Relaxed structures: Si0.09375Ge0.90625/ZnS0.625Se0.1875Te0.1875 on GaAs(110)

Each layer is strained to the substrate's lattice, and an alloy is one quasirandom cell.

Bulk ZnS0.625Se0.1875Te0.1875, strained in its (110) plane (10 S, 3 Se, 3 Te and 16 Zn atoms), relaxed in r2SCAN+rVV10:
32
Lattice="7.9917 0 0 0 11.302 0 0 0 7.7731" pbc="T T T"
S 2.037 4.244 1.046
Te 5.966 4.253 1.026
S 2.033 9.9 1.047
Se 5.964 9.901 1.038
Zn 3.937 0.019 1.058
Zn 0.158 5.651 1.141
Zn 3.851 5.759 1.055
Zn 0.067 11.225 1.132
Zn 2.019 2.773 2.936
Zn 2.014 8.449 2.94
S 0.037 1.393 2.957
S 3.961 1.398 2.952
Zn 5.982 2.63 3.039
S 0.034 7.102 2.963
S 3.959 7.105 2.957
Zn 5.975 8.367 2.966
Zn 0.013 5.519 4.719
Zn 0.021 11.14 4.716
S 2.029 4.248 4.787
S 5.962 4.252 4.764
Zn 3.977 5.611 4.772
S 2.032 9.902 4.783
S 5.963 9.898 4.777
Zn 3.975 11.238 4.774
Zn 5.899 2.866 6.629
Zn 5.905 8.596 6.731
Te 0.032 1.399 6.777
Se 3.954 1.395 6.77
Zn 2.079 3.005 6.79
Te 0.032 7.102 6.778
Se 3.956 7.105 6.765
Zn 2.079 8.689 6.784

A superlattice of the two layers (58 Ge, 20 S, 6 Se, 6 Si, 6 Te and 32 Zn atoms), relaxed in r2SCAN:
128
Lattice="7.9917 0 0 0 11.302 0 0 0 31.4371" pbc="T T T"
Ge 2.02 4.296 0.953
Ge 5.964 4.298 0.962
Ge 1.974 9.991 0.954
Ge 6.011 9.989 0.96
Ge 3.992 0.073 1.116
Ge 3.992 5.728 1.13
Si 7.988 0.039 1.184
Ge 7.987 5.643 1.174
Ge 3.992 1.603 3.012
Si 7.99 1.561 2.992
Ge 1.965 2.965 3.009
Ge 6.021 2.964 3.003
Ge 7.99 7.238 3.022
Ge 3.989 7.263 3.02
Ge 1.992 8.658 3
Ge 5.991 8.659 3.012
Ge 0.003 0.194 4.976
Ge 3.986 0.153 4.984
Ge 1.981 4.36 5.03
Ge 6.005 4.385 4.991
Ge 0.003 5.805 5.004
Ge 3.987 5.784 4.982
Ge 1.982 10.056 4.995
Ge 6.002 10.067 5.007
Ge 0.029 1.578 7.004
Ge 3.963 1.595 6.966
Si 1.991 2.98 7.001
Ge 5.996 2.972 6.98
Ge 0 7.23 6.982
Ge 3.992 7.233 6.969
Ge 6 8.648 6.996
Ge 1.987 8.651 6.992
Ge 3.991 5.797 8.949
Si 0.005 0.186 8.974
Ge 3.99 0.164 8.951
Ge 1.995 4.37 8.964
Ge 5.995 4.397 8.954
Ge 0.003 5.799 8.954
Ge 1.965 10.078 8.985
Ge 6.025 10.089 8.979
Ge 4.004 1.579 10.933
Si 7.989 1.558 10.894
Ge 6.028 2.966 10.928
Ge 4 7.218 10.933
Ge 7.988 7.208 10.944
Ge 1.969 2.948 10.976
Ge 1.993 8.618 10.958
Ge 5.998 8.644 10.967
Ge 0.013 0.204 12.87
Ge 3.984 0.182 12.924
Ge 6.003 4.393 12.922
Ge 0.011 5.815 12.943
Ge 3.989 5.805 12.926
Ge 1.994 10.089 12.913
Ge 1.993 4.378 12.993
Ge 6 10.08 12.963
Ge 5.994 2.772 14.752
Ge 5.999 8.499 14.849
Ge 1.999 8.59 14.841
Si 2 2.921 14.92
Ge 0.073 1.471 14.955
Ge 3.926 1.471 14.99
Ge 0.042 7.143 14.986
Ge 3.96 7.138 14.979
Zn 0.084 11.255 16.822
S 2.003 4.073 16.883
Zn 0.179 5.675 16.857
Zn 3.836 5.675 16.867
S 2.001 9.77 16.924
Zn 3.918 11.253 16.857
Te 6.003 4.173 16.959
Se 5.997 9.805 16.952
S 0.04 1.228 18.824
Zn 2.016 2.581 18.817
S 0.043 6.938 18.839
Zn 2.013 8.28 18.812
S 3.975 1.238 18.852
Zn 6 2.459 18.923
S 3.967 6.94 18.854
Zn 5.992 8.201 18.854
S 2.036 4.094 20.632
S 5.967 4.098 20.636
Zn 0.02 5.361 20.585
S 2.037 9.747 20.644
S 5.966 9.743 20.649
Zn 0.025 10.98 20.579
Zn 3.985 5.46 20.661
Zn 3.979 11.083 20.662
Zn 5.904 2.708 22.502
Te 0.035 1.24 22.645
Se 3.956 1.243 22.65
Zn 2.079 2.848 22.638
Te 0.034 6.945 22.644
Zn 5.909 8.44 22.601
Zn 2.081 8.529 22.645
Se 3.96 6.95 22.65
S 2.035 4.09 24.658
Te 5.967 4.094 24.672
Zn 3.852 5.598 24.705
S 2.036 9.75 24.67
Se 5.97 9.749 24.67
Zn 3.942 11.165 24.703
Zn 0.155 5.496 24.778
Zn 0.073 11.075 24.782
Zn 2.017 2.615 26.538
S 0.036 1.235 26.622
S 3.956 1.24 26.598
S 0.033 6.946 26.606
S 3.955 6.951 26.606
Zn 5.974 8.206 26.586
Zn 2.011 8.298 26.554
Zn 5.976 2.467 26.681
Zn 7.984 5.331 28.34
S 2.018 4.092 28.359
S 5.954 4.081 28.404
Zn 3.981 5.434 28.405
S 2.025 9.741 28.391
S 5.959 9.739 28.378
Zn 0.008 10.962 28.369
Zn 3.98 11.066 28.411
Se 3.991 1.316 30.373
Te 7.983 1.328 30.407
Zn 2.092 2.934 30.416
Zn 5.884 2.934 30.447
Se 3.995 6.978 30.391
Te 7.985 6.99 30.358
Zn 2.08 8.586 30.445
Zn 5.905 8.599 30.442
